Relaxed structures from a DFT study of the reaction NH3 → NH2* + H* (dissociative adsorption) on bare α-Al2O3(0001)

They can include metastable forms and reference structures, such as a clean host or a free molecule. Learned potentials proposed many of the starting structures, and made any amorphous part.

A slab (Al56H3NO84), relaxed in r2SCAN+rVV10 with the first 35 atoms held:
144
Lattice="12.5758 0 0 -6.2879 10.891 0 0 0 22.5" pbc="T T F"
Al 0.001 0 6
Al 8.085 1.556 6
Al 3.594 3.112 6
Al -0.897 4.668 6
Al 7.187 6.224 6
Al 2.696 7.78 6
Al -1.796 9.335 6
O 11.002 0.59 6.137
O 1.299 1.069 6.137
O 3.871 1.453 6.137
O 6.511 2.146 6.137
O 9.383 2.625 6.137
O -0.621 3.009 6.137
O 2.019 3.702 6.137
O 4.892 4.181 6.137
O 7.464 4.565 6.137
O -2.472 5.258 6.137
O 0.401 5.737 6.137
O 2.972 6.121 6.137
O 5.612 6.814 6.137
O -4.091 7.293 6.137
O -1.519 7.677 6.137
O 1.121 8.369 6.137
O 3.994 8.848 6.137
O 6.565 9.233 6.137
O -3.37 9.925 6.137
O -0.498 10.404 6.137
O 2.074 10.789 6.137
Al 5.391 1.038 7.002
Al 0.899 2.594 7.002
Al 8.984 4.149 7.002
Al 4.492 5.705 7.002
Al 0.001 7.261 7.002
Al -4.491 8.817 7.002
Al 3.594 10.373 7.002
Al 2.695 0.519 7.284
Al 10.779 2.073 7.284
Al 6.289 3.63 7.284
Al 1.798 5.187 7.284
Al -2.694 6.742 7.283
Al 5.389 8.3 7.284
Al 0.901 9.854 7.284
O 4.275 0.062 8.283
O 6.786 0.563 8.277
O 9.594 0.936 8.278
O -0.21 1.622 8.277
O 2.302 2.117 8.282
O 5.101 2.491 8.282
O 7.869 3.173 8.282
O 10.386 3.674 8.282
O 0.611 4.047 8.283
O 3.378 4.728 8.282
O 5.895 5.227 8.283
O 8.696 5.602 8.283
O -1.113 6.285 8.283
O 1.404 6.784 8.282
O 4.205 7.151 8.277
O 6.972 7.84 8.283
O -3.089 8.34 8.283
O -0.289 8.713 8.282
O 2.478 9.397 8.278
O 4.997 9.895 8.278
O -4.779 10.27 8.282
Al 12.571 0.004 9.175
Al 8.085 1.549 9.175
Al 3.594 3.112 9.178
Al -0.897 4.668 9.179
Al 7.187 6.223 9.179
Al 2.702 7.783 9.175
Al -1.796 9.336 9.179
Al 5.391 1.037 9.578
Al 0.899 2.593 9.578
Al 8.983 4.145 9.578
Al 4.492 5.706 9.578
Al 0.004 7.263 9.577
Al -4.494 8.819 9.578
Al 3.594 10.373 9.608
O 8.357 0.114 10.456
O 11.192 0.486 10.456
O 1.116 0.984 10.485
O 3.885 1.659 10.482
O 6.675 2.029 10.486
O 9.198 2.535 10.479
O -0.604 3.213 10.487
O 2.189 3.586 10.482
O 4.707 4.091 10.482
O 7.479 4.77 10.482
O -2.302 5.14 10.482
O 0.215 5.648 10.482
O 2.991 6.322 10.485
O 5.78 6.698 10.486
O 8.298 7.204 10.482
O -1.502 7.883 10.482
O 1.291 8.254 10.479
O 3.809 8.736 10.455
O 6.58 9.438 10.479
O -3.201 9.809 10.482
O -0.682 10.317 10.486
Al 2.69 0.518 11.479
Al 10.772 2.052 11.479
Al 6.292 3.626 11.479
Al 1.8 5.192 11.479
Al -2.694 6.742 11.478
Al 5.375 8.316 11.48
Al 0.922 9.858 11.479
Al 8.1 1.539 11.756
Al 3.594 3.112 11.761
Al -0.899 4.662 11.761
Al 7.183 6.228 11.761
Al 2.703 7.802 11.757
Al -1.79 9.337 11.761
Al 6.266 10.887 11.757
O 6.973 0.446 12.639
O 9.613 1.115 12.601
O -0.404 1.518 12.639
O 2.476 2.003 12.624
O 5.114 2.699 12.623
O 7.688 3.069 12.622
O -2.017 3.552 12.627
O 0.623 4.256 12.624
O 3.192 4.635 12.624
O 6.069 5.113 12.623
O 8.705 5.81 12.621
O -1.298 6.19 12.621
O 1.584 6.679 12.622
O 4.213 7.371 12.639
O 6.78 7.751 12.626
O -2.913 8.228 12.621
O -0.269 8.924 12.626
O 2.314 9.323 12.601
O 5.143 9.789 12.602
O -4.778 10.479 12.621
O -2.199 10.859 12.623
Al 5.392 1.037 12.699
Al 0.898 2.592 12.701
Al 8.982 4.147 12.709
Al 4.491 5.707 12.701
Al 0.004 7.261 12.707
Al -4.491 8.819 12.707
Al 3.594 10.373 13.051
N 3.574 10.38 15.023
H 10.349 0.304 15.383
H 4.023 9.547 15.392
H 2.616 10.404 15.361

A slab (Al56H3NO84), relaxed in r2SCAN+rVV10 with the first 35 atoms held:
144
Lattice="12.5758 0 0 -6.2879 10.891 0 0 0 22.5" pbc="T T F"
Al 0.001 0 6
Al 8.085 1.556 6
Al 3.594 3.112 6
Al -0.897 4.668 6
Al 7.187 6.224 6
Al 2.696 7.78 6
Al -1.796 9.335 6
O 11.002 0.59 6.137
O 1.299 1.069 6.137
O 3.871 1.453 6.137
O 6.511 2.146 6.137
O 9.383 2.625 6.137
O -0.621 3.009 6.137
O 2.019 3.702 6.137
O 4.892 4.181 6.137
O 7.464 4.565 6.137
O -2.472 5.258 6.137
O 0.401 5.737 6.137
O 2.972 6.121 6.137
O 5.612 6.814 6.137
O -4.091 7.293 6.137
O -1.519 7.677 6.137
O 1.121 8.369 6.137
O 3.994 8.848 6.137
O 6.565 9.233 6.137
O -3.37 9.925 6.137
O -0.498 10.404 6.137
O 2.074 10.788 6.137
Al 5.39 1.038 7.002
Al 0.899 2.594 7.002
Al 8.984 4.149 7.002
Al 4.492 5.705 7.002
Al 0.001 7.261 7.002
Al -4.49 8.817 7.002
Al 3.594 10.373 7.002
Al 2.696 0.519 7.284
Al 10.779 2.076 7.284
Al 6.291 3.631 7.284
Al 1.797 5.187 7.284
Al -2.695 6.74 7.284
Al 5.391 8.298 7.284
Al 0.899 9.854 7.283
O 4.277 0.062 8.283
O 6.794 0.561 8.283
O 9.595 0.928 8.277
O -0.214 1.616 8.283
O 2.301 2.117 8.283
O 5.101 2.49 8.283
O 7.868 3.174 8.279
O 10.387 3.671 8.278
O 0.611 4.047 8.283
O 3.377 4.73 8.283
O 5.888 5.231 8.277
O 8.696 5.603 8.279
O -1.108 6.29 8.277
O 1.404 6.785 8.283
O 4.203 7.158 8.283
O 6.971 7.84 8.283
O -3.088 8.341 8.283
O -0.287 8.715 8.284
O 2.48 9.396 8.282
O 4.997 9.895 8.284
O -4.778 10.269 8.283
Al 0.001 0 9.179
Al 8.091 1.56 9.175
Al 3.593 3.113 9.179
Al -0.903 4.671 9.175
Al 7.187 6.217 9.175
Al 2.695 7.779 9.179
Al -1.795 9.335 9.179
Al 5.394 1.039 9.577
Al 0.896 2.595 9.578
Al 8.984 4.15 9.608
Al 4.493 5.706 9.578
Al 0 7.26 9.578
Al -4.491 8.813 9.578
Al 3.594 10.373 9.577
O 8.381 0.099 10.486
O 11.169 0.474 10.487
O 1.112 0.98 10.482
O 3.887 1.659 10.483
O 6.681 2.03 10.479
O 9.198 2.512 10.455
O -0.606 3.215 10.479
O 2.189 3.586 10.482
O 4.708 4.094 10.486
O 7.458 4.782 10.456
O -2.282 5.154 10.456
O 0.217 5.652 10.486
O 2.987 6.326 10.482
O 5.778 6.697 10.485
O 8.3 7.203 10.479
O -1.502 7.88 10.487
O 1.291 8.254 10.482
O 3.809 8.759 10.483
O 6.581 9.438 10.482
O -3.2 9.808 10.482
O -0.683 10.316 10.482
Al 2.696 0.519 11.478
Al 10.765 2.093 11.48
Al 6.312 3.635 11.479
Al 1.791 5.186 11.48
Al -2.702 6.72 11.48
Al 5.394 8.293 11.479
Al 0.902 9.86 11.48
Al -0.003 0.005 11.762
Al 8.093 1.579 11.757
Al 3.6 3.114 11.761
Al -0.92 4.663 11.757
Al 7.202 6.206 11.757
Al 2.696 7.78 11.762
Al -1.798 9.33 11.762
O 6.974 0.456 12.621
O 9.602 1.149 12.64
O -0.406 1.528 12.627
O 2.476 2.004 12.622
O 5.12 2.701 12.626
O 7.703 3.1 12.601
O -2.043 3.566 12.601
O 0.611 4.255 12.622
O 3.19 4.635 12.623
O 6.075 5.114 12.64
O 8.714 5.783 12.601
O -1.303 6.186 12.639
O 1.578 6.67 12.624
O 4.216 7.366 12.624
O 6.79 7.737 12.622
O -2.915 8.219 12.626
O -0.275 8.923 12.624
O 2.294 9.303 12.624
O 5.172 9.78 12.623
O -4.769 10.477 12.621
O -2.197 10.857 12.621
Al 5.393 1.038 12.704
Al 0.898 2.596 12.709
Al 4.494 5.705 12.7
Al -0.001 7.26 12.698
Al -4.492 8.815 12.707
Al 3.593 10.375 12.696
Al 8.984 4.15 13.051
N 8.979 4.138 15.022
H 9.263 3.227 15.369
H 8.048 4.338 15.375
H 9.619 4.834 15.391

A slab (Al56H3NO84), relaxed in r2SCAN+rVV10 with the first 35 atoms held:
144
Lattice="12.5758 0 0 -6.2879 10.891 0 0 0 22.5" pbc="T T F"
Al 0.001 0 6
Al 8.085 1.556 6
Al 3.594 3.112 6
Al -0.897 4.668 6
Al 7.187 6.224 6
Al 2.696 7.78 6
Al -1.796 9.335 6
O 11.002 0.59 6.137
O 1.299 1.069 6.137
O 3.871 1.453 6.137
O 6.511 2.146 6.137
O 9.383 2.625 6.137
O -0.621 3.009 6.137
O 2.019 3.702 6.137
O 4.892 4.181 6.137
O 7.464 4.565 6.137
O -2.472 5.258 6.137
O 0.401 5.737 6.137
O 2.972 6.121 6.137
O 5.612 6.814 6.137
O -4.091 7.293 6.137
O -1.519 7.677 6.137
O 1.121 8.369 6.137
O 3.994 8.848 6.137
O 6.565 9.233 6.137
O -3.37 9.925 6.137
O -0.498 10.404 6.137
O 2.074 10.789 6.137
Al 5.391 1.038 7.002
Al 0.899 2.594 7.002
Al 8.984 4.149 7.002
Al 4.492 5.705 7.002
Al 0.001 7.261 7.002
Al -4.491 8.817 7.002
Al 3.594 10.373 7.002
Al 2.696 0.518 7.283
Al 10.781 2.071 7.281
Al 6.287 3.631 7.283
Al 1.8 5.187 7.283
Al -2.694 6.745 7.284
Al 5.389 8.3 7.285
Al 0.9 9.851 7.284
O 4.277 0.062 8.283
O 6.788 0.557 8.279
O 9.592 0.938 8.279
O -0.211 1.623 8.275
O 2.304 2.118 8.28
O 5.105 2.488 8.281
O 7.873 3.172 8.285
O 10.385 3.675 8.286
O 0.615 4.048 8.278
O 3.382 4.727 8.28
O 5.902 5.225 8.287
O 8.694 5.599 8.286
O -1.119 6.284 8.286
O 1.4 6.783 8.28
O 4.205 7.149 8.274
O 6.971 7.844 8.279
O -3.091 8.341 8.281
O -0.292 8.711 8.281
O 2.476 9.401 8.282
O 4.994 9.898 8.278
O -4.779 10.272 8.28
Al -0.002 0.004 9.174
Al 8.081 1.543 9.161
Al 3.6 3.113 9.177
Al -0.887 4.672 9.174
Al 7.186 6.234 9.181
Al 2.699 7.778 9.174
Al -1.799 9.335 9.179
Al 5.385 1.031 9.587
Al 0.915 2.592 9.575
Al 8.982 4.148 9.56
Al 4.491 5.706 9.587
Al 0.001 7.266 9.587
Al -4.498 8.825 9.585
Al 3.592 10.359 9.617
O 3.807 8.723 10.442
O 8.376 0.131 10.485
O 11.176 0.497 10.451
O 1.107 0.984 10.48
O 3.878 1.66 10.48
O 6.681 2.033 10.472
O 9.207 2.528 10.492
O -0.601 3.226 10.457
O 2.194 3.591 10.478
O 4.71 4.084 10.479
O 7.499 4.753 10.508
O -2.321 5.13 10.505
O 0.205 5.641 10.478
O 2.98 6.319 10.476
O 5.789 6.696 10.479
O 8.294 7.204 10.472
O -1.513 7.884 10.481
O 1.289 8.258 10.474
O 6.567 9.447 10.471
O -3.201 9.817 10.477
O -0.679 10.312 10.487
Al 10.822 2.077 11.378
Al 2.679 0.518 11.475
Al 6.28 3.624 11.485
Al 1.799 5.191 11.475
Al -2.703 6.763 11.483
Al 5.362 8.323 11.48
Al 0.927 9.848 11.501
Al 8.055 1.532 11.726
Al 3.589 3.11 11.759
Al -0.9 4.667 11.767
Al 7.17 6.246 11.765
Al 2.697 7.801 11.753
Al -1.792 9.344 11.759
Al 6.242 10.877 11.766
O 6.961 0.45 12.637
O -0.427 1.534 12.607
O 2.468 2.003 12.625
O 5.112 2.691 12.625
O 7.703 3.051 12.616
O 10.534 3.516 12.594
O 0.616 4.243 12.621
Al 8.968 4.176 12.551
O 3.192 4.633 12.625
O 6.064 5.113 12.622
O 8.697 5.838 12.62
O -1.301 6.191 12.626
O 1.573 6.673 12.613
O 4.208 7.363 12.626
O 6.773 7.765 12.624
O -2.925 8.243 12.622
O -0.278 8.92 12.631
O 2.319 9.325 12.589
O 5.113 9.79 12.584
O -4.793 10.485 12.622
O -2.208 10.861 12.627
O 9.612 1.066 12.674
Al 5.382 1.032 12.775
Al 0.891 2.583 12.759
Al 4.487 5.706 12.772
Al 0 7.261 12.772
Al -4.502 8.83 12.773
Al 3.61 10.196 13.343
H 9.752 1.576 13.488
N 3.608 10.517 15.106
H 2.79 10.394 15.682
H 4.426 10.386 15.682

A slab (Al56H3NO84), relaxed in r2SCAN+rVV10 with the first 35 atoms held:
144
Lattice="12.5758 0 0 -6.2879 10.891 0 0 0 22.5" pbc="T T F"
Al 0.001 0 6
Al 8.085 1.556 6
Al 3.594 3.112 6
Al -0.897 4.668 6
Al 7.187 6.224 6
Al 2.696 7.78 6
Al -1.796 9.335 6
O 11.002 0.59 6.137
O 1.299 1.069 6.137
O 3.871 1.453 6.137
O 6.511 2.146 6.137
O 9.383 2.625 6.137
O -0.621 3.009 6.137
O 2.019 3.702 6.137
O 4.892 4.181 6.137
O 7.464 4.565 6.137
O -2.472 5.258 6.137
O 0.401 5.737 6.137
O 2.972 6.121 6.137
O 5.612 6.814 6.137
O -4.091 7.293 6.137
O -1.519 7.677 6.137
O 1.121 8.369 6.137
O 3.994 8.848 6.137
O 6.565 9.233 6.137
O -3.37 9.925 6.137
O -0.498 10.404 6.137
O 2.074 10.789 6.137
Al 5.391 1.038 7.002
Al 0.899 2.594 7.002
Al 8.984 4.149 7.002
Al 4.492 5.705 7.002
Al 0.001 7.261 7.002
Al -4.491 8.817 7.002
Al 3.594 10.373 7.002
Al 2.7 0.517 7.283
Al 10.784 2.083 7.28
Al 6.287 3.637 7.284
Al 1.796 5.186 7.285
Al -2.696 6.74 7.289
Al 5.394 8.29 7.286
Al 0.892 9.852 7.282
O 4.288 0.058 8.283
O 6.816 0.55 8.298
O 9.583 0.925 8.279
O -0.225 1.597 8.294
O 2.299 2.112 8.283
O 5.106 2.483 8.28
O 7.865 3.185 8.267
O 10.384 3.666 8.274
O 0.61 4.039 8.273
O 3.377 4.734 8.283
O 5.881 5.239 8.274
O 8.693 5.605 8.277
O -1.108 6.29 8.273
O 1.399 6.781 8.277
O 4.193 7.179 8.298
O 6.97 7.844 8.281
O -3.088 8.34 8.283
O -0.285 8.714 8.281
O 2.482 9.398 8.294
O 4.997 9.906 8.288
O -4.767 10.267 8.277
Al 8.083 1.604 9.154
Al 3.6 3.114 9.178
Al -0.901 4.674 9.171
Al 7.181 6.221 9.187
Al 2.664 7.764 9.196
Al -1.792 9.326 9.185
Al -6.249 10.869 9.184
Al 3.593 10.376 9.487
Al 5.388 1.023 9.592
Al 0.905 2.592 9.579
Al 8.981 4.17 9.628
Al 4.495 5.711 9.596
Al -0.014 7.253 9.597
Al -4.48 8.799 9.596
O 9.193 2.491 10.436
O -0.604 3.213 10.444
O 7.443 4.782 10.441
O -2.273 5.159 10.44
O 1.086 0.966 10.484
O 3.876 1.653 10.476
O 6.698 2.012 10.453
O 2.192 3.586 10.472
O 4.707 4.083 10.478
O 0.217 5.636 10.476
O 2.979 6.346 10.484
O 5.78 6.709 10.484
O 8.3 7.191 10.482
O -1.515 7.88 10.488
O 1.288 8.245 10.479
O 3.809 8.842 10.547
O 6.581 9.445 10.468
O -3.193 9.813 10.48
O -0.669 10.301 10.49
O 8.486 0.06 10.618
O 11.074 0.453 10.562
Al 10.791 2.158 11.412
Al 2.695 0.509 11.482
Al 6.313 3.648 11.493
Al 1.775 5.173 11.477
Al -2.716 6.697 11.508
Al 5.426 8.272 11.521
Al 0.879 9.825 11.543
Al 8.031 1.618 11.746
Al 3.593 3.107 11.753
Al -0.944 4.665 11.765
Al 7.225 6.18 11.784
Al 2.668 7.749 11.811
Al -1.808 9.317 11.764
Al 6.291 10.876 11.801
Al 3.585 10.291 12.066
O 10.493 3.549 12.542
O 6.958 0.466 12.623
O -0.426 1.534 12.61
O 2.459 1.998 12.615
O 5.112 2.69 12.616
O 7.713 3.123 12.568
O 0.596 4.239 12.611
O 3.181 4.628 12.619
O 6.059 5.11 12.633
O 8.727 5.732 12.599
O -1.305 6.181 12.642
O 1.55 6.644 12.646
O 4.212 7.34 12.623
O 6.806 7.722 12.641
O -2.921 8.213 12.636
O 2.29 9.294 12.613
O 5.146 9.774 12.589
O -4.762 10.46 12.64
O -2.197 10.852 12.628
O 9.595 1.101 12.659
O -0.297 8.906 12.655
Al 5.38 1.036 12.805
Al 0.884 2.588 12.78
Al 4.486 5.688 12.789
Al -0.017 7.248 12.814
Al -4.488 8.8 12.822
Al 8.985 4.125 13.279
H 9.735 1.43 13.563
N 9.092 3.666 15.024
H 8.267 3.624 15.606
H 9.863 3.959 15.607

A slab (Al56H3NO84), relaxed in r2SCAN+rVV10 with the first 35 atoms held:
144
Lattice="12.5758 0 0 -6.2879 10.891 0 0 0 22.5" pbc="T T F"
Al 0.001 0 6
Al 8.085 1.556 6
Al 3.594 3.112 6
Al -0.897 4.668 6
Al 7.187 6.224 6
Al 2.696 7.78 6
Al -1.796 9.335 6
O 11.002 0.59 6.137
O 1.299 1.069 6.137
O 3.871 1.453 6.137
O 6.511 2.146 6.137
O 9.383 2.625 6.137
O -0.621 3.009 6.137
O 2.019 3.702 6.137
O 4.892 4.181 6.137
O 7.464 4.565 6.137
O -2.472 5.258 6.137
O 0.401 5.737 6.137
O 2.972 6.121 6.137
O 5.612 6.814 6.137
O -4.091 7.293 6.137
O -1.519 7.677 6.137
O 1.121 8.369 6.137
O 3.994 8.848 6.137
O 6.565 9.233 6.137
O -3.37 9.925 6.137
O -0.498 10.404 6.137
O 2.074 10.788 6.137
Al 5.39 1.038 7.002
Al 0.899 2.594 7.002
Al 8.984 4.149 7.002
Al 4.492 5.705 7.002
Al 0.001 7.261 7.002
Al -4.49 8.817 7.002
Al 3.594 10.373 7.002
Al 2.695 0.518 7.283
Al 10.781 2.071 7.281
Al 6.287 3.631 7.284
Al 1.8 5.188 7.283
Al -2.694 6.745 7.284
Al 5.389 8.3 7.286
Al 0.9 9.852 7.284
O 4.276 0.062 8.283
O 6.788 0.558 8.28
O 9.592 0.938 8.279
O -0.211 1.623 8.276
O 2.304 2.118 8.281
O 5.105 2.488 8.282
O 7.873 3.172 8.285
O 10.385 3.675 8.287
O 0.615 4.048 8.278
O 3.382 4.727 8.28
O 5.9 5.225 8.287
O 8.694 5.599 8.286
O -1.118 6.284 8.285
O 1.4 6.783 8.281
O 4.205 7.149 8.274
O 6.971 7.843 8.279
O -3.091 8.341 8.281
O -0.291 8.712 8.282
O 2.475 9.401 8.283
O 4.994 9.898 8.278
O -4.779 10.272 8.28
Al -0.002 0.003 9.174
Al 8.082 1.544 9.16
Al 3.599 3.113 9.178
Al -0.888 4.672 9.174
Al 7.185 6.233 9.18
Al 2.699 7.778 9.175
Al -1.798 9.335 9.179
Al 5.385 1.032 9.587
Al 0.914 2.592 9.575
Al 8.982 4.148 9.564
Al 4.49 5.706 9.586
Al 0.002 7.267 9.587
Al -4.498 8.824 9.585
Al 3.591 10.359 9.617
O 3.806 8.724 10.442
O 8.376 0.13 10.486
O 11.176 0.497 10.451
O 1.107 0.984 10.481
O 3.878 1.66 10.48
O 6.682 2.034 10.473
O 9.207 2.525 10.491
O -0.602 3.225 10.458
O 2.193 3.59 10.479
O 4.71 4.084 10.479
O 7.494 4.756 10.504
O -2.318 5.132 10.503
O 0.205 5.642 10.478
O 2.98 6.319 10.476
O 5.788 6.697 10.479
O 8.294 7.203 10.473
O -1.512 7.884 10.481
O 1.289 8.258 10.475
O 6.568 9.447 10.471
O -3.201 9.816 10.478
O -0.679 10.312 10.487
Al 10.82 2.077 11.377
Al 2.679 0.518 11.476
Al 6.28 3.626 11.483
Al 1.798 5.192 11.476
Al -2.702 6.761 11.482
Al 5.363 8.323 11.48
Al 0.927 9.848 11.501
Al 8.056 1.533 11.726
Al 3.589 3.11 11.759
Al -0.901 4.667 11.766
Al 7.17 6.245 11.763
Al 2.697 7.801 11.754
Al -1.793 9.343 11.76
Al 6.242 10.878 11.766
O 6.962 0.451 12.637
O -0.428 1.534 12.607
O 2.469 2.003 12.626
O 5.113 2.692 12.625
O 7.704 3.052 12.619
O 10.534 3.517 12.598
O 0.615 4.243 12.621
Al 8.968 4.176 12.588
O 3.192 4.633 12.625
O 6.064 5.113 12.623
O 8.697 5.837 12.622
O -1.302 6.19 12.627
O 1.573 6.673 12.614
O 4.208 7.363 12.627
O 6.774 7.764 12.623
O -2.924 8.242 12.622
O -0.278 8.92 12.632
O 2.319 9.324 12.59
O 5.114 9.789 12.584
O -4.792 10.485 12.623
O -2.207 10.861 12.628
O 9.613 1.066 12.673
Al 5.382 1.032 12.774
Al 0.891 2.583 12.757
Al 4.487 5.706 12.77
Al 0 7.261 12.77
Al -4.502 8.829 12.771
Al 3.612 10.194 13.342
H 9.755 1.571 13.49
N 3.615 10.52 15.105
H 2.796 10.4 15.681
H 4.432 10.377 15.678
